Relaxed surfaces of RbLa3Hf4Te2Sb2O24 (P1)

Miller indices refer to the conventional cell with roughly a = 11.3 Å, b = 7.8 Å, c = 5.6 Å, alpha = 90.0°, beta = 90.0°, gamma = 90.0°. A slab's termination, or an adsorbate's site, needn't be the most stable one. Unless it was free, the lattice is the bulk crystal's, which may come from another functional.

A (001) slab (16 Hf, 12 La, 96 O, 4 Rb, 8 Sb and 8 Te atoms), relaxed in r2SCAN with the first 54 atoms held:
144
Lattice="11.1704 0 0 -0.0115 15.4252 0 0 0 26.9576" pbc="T T F"
Hf 7.208 3.883 11.77
O 4.058 5.74 11.756
La 10.754 5.793 11.789
Sb 7.147 7.692 11.768
Hf 7.203 11.595 11.77
O 4.053 13.452 11.756
La 10.748 13.505 11.789
Sb 7.141 15.404 11.768
Rb 0.387 1.921 12.198
Rb 0.381 9.633 12.198
Hf 3.948 0.03 12.279
O 7.201 1.879 12.336
Sb 4.029 3.838 12.292
Hf 3.942 7.743 12.279
O 7.195 9.591 12.336
Sb 4.023 11.55 12.292
O 8.862 7.311 12.661
O 8.856 15.024 12.661
O 4.212 1.973 12.899
O 8.796 4.339 12.915
O 4.206 9.685 12.899
O 8.79 12.052 12.915
O 5.797 4.117 13.319
O 5.888 7.437 13.342
O 5.792 11.83 13.319
O 5.882 15.149 13.342
O 0.34 7.298 13.616
O 0.334 15.011 13.616
O 0.103 4.234 13.672
O 0.097 11.946 13.672
O 3.216 4.302 14.034
O 3.21 12.014 14.034
O 9.661 2.056 14.187
O 3.168 7.282 14.175
O 9.655 9.769 14.187
O 3.163 14.995 14.175
Hf 9.515 0.069 14.563
La 6.046 1.924 14.612
Te 9.595 3.901 14.612
Hf 9.509 7.781 14.563
La 6.04 9.637 14.612
Te 9.589 11.614 14.612
O 1.588 1.79 14.717
O 1.582 9.503 14.717
Hf 1.625 3.795 15.129
La 5.099 5.775 15.124
Te 1.521 7.637 15.107
Hf 1.619 11.507 15.129
La 5.094 13.488 15.124
Te 1.516 15.35 15.107
O 9.435 5.744 15.157
O 9.43 13.456 15.157
O 7.923 3.519 15.511
O 7.917 11.231 15.511
O 8.438 1.05 7.671
O 0.466 4.269 7.836
O 0.378 7.568 7.887
O 0.04 11.711 7.887
O 0.3 15.188 7.915
O 9.334 9.799 8.065
O 9.046 13.248 8.44
Te 9.881 4.122 8.465
O 9.273 5.937 8.476
O 3.451 11.779 8.545
O 3.601 4.234 8.593
O 3.338 7.447 8.587
Hf 9.544 15.231 8.637
O 3.169 14.938 8.67
Hf 9.65 7.889 8.835
Te 9.609 11.48 8.854
La 6.691 1.82 8.973
O 1.772 9.575 9.024
O 1.575 1.843 9.145
Hf 1.603 11.64 9.249
Hf 1.884 3.833 9.326
Te 1.583 7.638 9.307
La 4.165 9.647 9.374
Te 1.497 15.404 9.397
La 4.816 13.52 9.535
La 5.005 5.677 9.561
O 7.74 3.506 9.812
O 8.067 11.269 9.899
O 1.472 5.87 9.983
O 1.304 13.508 9.971
O 8.095 0.298 10.076
O 8.159 8.032 10.095
O 10.562 4.011 10.222
O 10.866 0.042 10.301
O 10.996 7.849 10.323
O 10.717 11.476 10.379
O 5.427 0.269 10.701
O 5.369 8 10.74
O 5.296 11.294 10.738
O 5.305 3.577 10.788
O 2.507 8.144 10.985
O 2.551 11.139 11.093
O 2.337 0.219 11.15
O 6.967 5.838 11.177
O 6.943 13.531 11.17
O 2.384 3.619 11.299
O 7.796 0.333 15.518
O 7.789 8.05 15.516
O 1.383 5.807 15.659
O 1.383 13.516 15.653
O 10.988 0.159 16.048
O 10.983 7.878 16.046
O 10.794 3.672 16.096
O 10.792 11.384 16.092
O 5.159 11.303 16.245
O 5.242 0.262 16.305
O 5.171 3.59 16.254
O 5.236 7.982 16.303
O 2.423 0.214 16.767
O 6.812 5.816 16.826
O 2.419 7.932 16.765
O 6.805 13.526 16.821
O 2.335 3.643 17.04
O 2.334 11.35 17.029
La 10.556 5.765 17.383
Sb 7.234 7.661 17.394
La 10.551 13.48 17.385
Sb 7.226 15.372 17.394
Hf 7.305 3.896 17.526
Hf 7.302 11.609 17.528
O 7.311 1.878 17.629
O 7.305 9.593 17.628
Hf 4.108 0.093 17.901
Sb 4.086 3.753 17.858
O 3.857 5.728 17.889
Hf 4.103 7.808 17.9
Sb 4.082 11.465 17.857
O 3.848 13.437 17.886
O 8.987 7.298 18.037
O 8.979 15.005 18.038
Rb 10.537 1.926 18.247
Rb 10.536 9.638 18.248
O 9.02 4.315 18.272
O 9.018 12.026 18.271
O 3.801 1.977 18.596
O 3.794 9.692 18.598
O 5.922 7.571 18.816
O 5.915 15.279 18.817
O 5.722 3.964 18.864
O 5.719 11.676 18.859

A (-121) slab (16 Hf, 12 La, 96 O, 4 Rb, 8 Sb and 8 Te atoms), relaxed in r2SCAN with the first 60 atoms held:
144
Lattice="12.5169 0 0 5.1092 12.7226 0 0 0 28.8705" pbc="T T F"
O 13.672 3.652 12.087
O 10.618 7.372 12.1
O 12.086 1.441 12.165
O 10.544 10.346 12.231
Hf 10.152 0.924 12.345
Sb 12.654 7.276 12.398
O 4.864 6.777 12.512
O 7.998 0.68 12.552
Hf 4.138 1.241 12.699
O 14.587 7.061 12.712
Te 6.593 7.614 12.726
La 12.955 10.871 12.694
La 3.362 4.841 12.929
Rb 6.816 11.194 12.943
O 8.129 8.692 13.057
Te 1.049 2.091 13.213
La 9.79 5.209 13.233
Hf 3.508 8.461 13.19
O 9.595 2.672 13.384
Sb 7.553 2.412 13.536
Hf 10.027 8.823 13.513
O 5.483 9.005 13.543
O 12.219 5.801 13.612
O 5.669 2.084 13.671
O 2.775 2.619 13.848
O 12.243 8.691 13.797
O 15.092 10.066 13.924
O 9.027 12.469 14.08
O 10.402 0.113 14.246
O 7.617 4.22 14.332
O 0.916 0.646 14.431
O 12.483 3.098 14.462
O 6.778 6.977 14.528
O 9.894 7.196 14.79
O 4.677 5.043 15.045
O 10.196 10.166 15.117
O 14.643 5.462 15.23
O 3.711 7.674 15.152
O 13.175 11.393 15.165
O 7.991 1.644 15.296
Hf 12.708 4.945 15.41
Sb 15.21 11.298 15.463
O 10.555 4.701 15.617
O 7.42 10.798 15.577
La 10.402 2.169 15.759
Hf 6.694 5.262 15.764
O 4.627 11.083 15.777
Te 9.149 11.635 15.791
Rb 4.263 2.493 16.008
La 5.919 8.862 15.994
O 10.685 12.713 16.122
Te 3.606 6.112 16.278
La 12.347 9.23 16.298
Hf 6.065 12.482 16.255
O 12.152 6.693 16.449
Hf 7.474 0.122 16.578
O 2.93 0.304 16.608
Sb 10.11 6.433 16.601
O 8.225 6.105 16.736
O 14.775 9.822 16.677
O 3.814 4.417 7.997
O 10.82 4.785 8.432
O 12.407 7.887 8.484
O 6.751 11.635 8.582
Rb 3.549 7.172 8.782
O 4.624 9.673 8.99
O 8.258 3.433 9.123
O 14.503 10.244 9.144
O 5.22 2.204 9.172
O 16.311 12.396 9.216
O 8.214 6.456 9.296
La 10.454 6.871 9.425
Hf 12.663 9.516 9.379
O 10.526 9.58 9.383
O 2.281 2.786 9.451
Sb 10.179 3.425 9.589
Te 4.082 3.607 9.643
La 0.809 0.678 9.705
O 12.091 2.901 9.735
Hf 6.476 10.061 9.727
O 5.56 4.829 9.974
La 7.16 1.432 10.148
Te 16.033 10.785 10.117
Hf 13.493 4.302 10.249
O 12.019 11.531 10.18
Hf 7.509 5.012 10.342
O 9.716 1.78 10.524
O 2.883 5.022 10.483
Sb 10.102 11.075 10.534
O 8.245 10.774 10.569
O 12.643 6.036 10.842
O 5.323 11.218 10.9
O 9.751 4.735 10.96
O 6.486 8.432 11.034
O 4.917 0.193 11.21
O 12.92 8.874 11.246
O 15.895 9.321 11.37
O 4.176 3.015 11.525
O 14.991 11.774 11.502
O 7.334 3.192 11.745
O 2.115 1.03 11.999
O 7.626 6.123 12.142
O 14.743 12.651 16.901
O 12.583 1.374 16.981
O 5.323 6.595 16.995
O 6.355 3.725 17.116
O 12.945 4.066 17.354
O 10.17 8.267 17.444
O 3.473 4.608 17.452
O 15.049 7.061 17.58
O 9.397 11.084 17.644
O 12.365 11.118 17.809
O 10.459 2.595 18.114
O 6.39 11.656 18.17
O 7.509 1.436 18.308
O 7.385 8.942 18.33
Hf 15.322 8.991 18.317
O 4.762 9.271 18.292
O 10.415 5.699 18.447
Sb 12.604 2.498 18.601
O 4.85 1.9 18.819
Te 6.455 2.952 18.776
La 12.907 6.031 18.849
O 13.215 8.616 18.815
Hf 9.371 9.514 18.779
La 3.139 0.154 19.025
O 2.047 2.355 19.043
Hf 3.353 3.921 19.244
O 7.899 3.993 19.326
Hf 9.97 3.842 19.523
Te 6.255 10.027 19.487
La 9.836 0.462 19.638
Rb 6.654 6.499 19.565
Sb 12.755 10.445 19.589
O 14.791 10.467 19.564
O 12.127 1.013 19.685
O 12.028 3.954 19.848
O 5.333 4.117 19.83
O 2.27 5.248 19.993
O 10.968 9.761 19.956
O 8.123 10.712 20.04
O 12.879 12.011 20.584
O 9.62 2.38 20.712
O 6.024 8.809 20.838

A (-121) slab (16 Hf, 12 La, 96 O, 4 Rb, 8 Sb and 8 Te atoms), relaxed in r2SCAN with the first 60 atoms held:
144
Lattice="12.5169 0 0 5.1092 12.7226 0 0 0 28.8705" pbc="T T F"
O 13.672 3.652 12.087
O 10.618 7.372 12.1
O 12.086 1.441 12.165
O 10.544 10.346 12.231
Hf 10.152 0.924 12.345
Sb 12.654 7.276 12.398
O 4.864 6.777 12.512
O 7.998 0.68 12.552
Hf 4.138 1.241 12.699
O 14.587 7.061 12.712
Te 6.593 7.614 12.726
La 12.955 10.871 12.694
La 3.362 4.841 12.929
Rb 6.816 11.194 12.943
O 8.129 8.692 13.057
Te 1.049 2.091 13.213
La 9.79 5.209 13.233
Hf 3.508 8.461 13.19
O 9.595 2.672 13.384
Sb 7.553 2.412 13.536
Hf 10.027 8.823 13.513
O 5.483 9.005 13.543
O 12.219 5.801 13.612
O 5.669 2.084 13.671
O 2.775 2.619 13.848
O 12.243 8.691 13.797
O 15.092 10.066 13.924
O 9.027 12.469 14.08
O 10.402 0.113 14.246
O 7.617 4.22 14.332
O 0.916 0.646 14.431
O 12.483 3.098 14.462
O 6.778 6.977 14.528
O 9.894 7.196 14.79
O 4.677 5.043 15.045
O 10.196 10.166 15.117
O 14.643 5.462 15.23
O 3.711 7.674 15.152
O 13.175 11.393 15.165
O 7.991 1.644 15.296
Hf 12.708 4.945 15.41
Sb 15.21 11.298 15.463
O 10.555 4.701 15.617
O 7.42 10.798 15.577
La 10.402 2.169 15.759
Hf 6.694 5.262 15.764
O 4.627 11.083 15.777
Te 9.149 11.635 15.791
Rb 4.263 2.493 16.008
La 5.919 8.862 15.994
O 10.685 12.713 16.122
Te 3.606 6.112 16.278
La 12.347 9.23 16.298
Hf 6.065 12.482 16.255
O 12.152 6.693 16.449
Hf 7.474 0.122 16.578
O 2.93 0.304 16.608
Sb 10.11 6.433 16.601
O 8.225 6.105 16.736
O 14.775 9.822 16.677
O 3.814 4.426 7.995
O 10.825 4.783 8.434
O 12.412 7.889 8.483
O 6.739 11.625 8.572
Rb 3.454 7.192 8.727
O 4.62 9.664 8.99
O 8.258 3.433 9.122
O 14.503 10.243 9.142
O 5.216 2.211 9.164
O 16.318 12.392 9.213
O 8.218 6.456 9.297
La 10.455 6.87 9.427
Hf 12.66 9.519 9.379
O 10.521 9.579 9.386
O 2.281 2.786 9.455
Sb 10.179 3.423 9.589
Te 4.08 3.616 9.642
La 0.818 0.677 9.713
O 12.091 2.895 9.735
Hf 6.47 10.05 9.725
O 5.56 4.83 9.98
La 7.157 1.435 10.148
Te 16.032 10.782 10.117
Hf 13.49 4.298 10.249
O 12.015 11.533 10.174
Hf 7.507 5.011 10.343
O 9.715 1.776 10.52
O 2.881 5.029 10.474
Sb 10.1 11.077 10.534
O 8.238 10.791 10.557
O 12.643 6.036 10.84
O 5.322 11.21 10.899
O 9.751 4.732 10.96
O 6.494 8.434 11.034
O 4.919 0.195 11.208
O 12.917 8.876 11.244
O 15.891 9.32 11.37
O 4.174 3.016 11.522
O 14.992 11.775 11.497
O 7.334 3.192 11.744
O 2.114 1.029 11.998
O 7.627 6.124 12.141
O 14.744 12.651 16.899
O 12.58 1.378 16.975
O 5.324 6.594 16.992
O 6.356 3.724 17.115
O 12.945 4.067 17.352
O 10.169 8.266 17.442
O 3.474 4.608 17.451
O 15.047 7.06 17.577
O 9.398 11.083 17.642
O 12.367 11.118 17.807
O 10.456 2.594 18.112
O 6.39 11.668 18.165
O 7.508 1.434 18.306
O 7.382 8.947 18.326
Hf 15.323 8.989 18.317
O 4.76 9.262 18.289
O 10.414 5.698 18.446
Sb 12.604 2.499 18.598
O 4.849 1.9 18.816
Te 6.453 2.95 18.775
La 12.906 6.031 18.849
O 13.214 8.614 18.814
Hf 9.367 9.514 18.779
La 3.13 0.148 19.025
O 2.046 2.357 19.04
Hf 3.352 3.922 19.243
O 7.899 3.988 19.326
Hf 9.969 3.84 19.523
Te 6.25 10.022 19.497
La 9.837 0.461 19.638
Rb 6.664 6.494 19.555
Sb 12.755 10.444 19.588
O 14.792 10.466 19.562
O 12.127 1.014 19.683
O 12.027 3.953 19.845
O 5.332 4.116 19.828
O 2.268 5.249 19.991
O 10.968 9.76 19.953
O 8.127 10.708 20.042
O 12.88 12.011 20.582
O 9.622 2.378 20.713
O 6.036 8.785 20.835
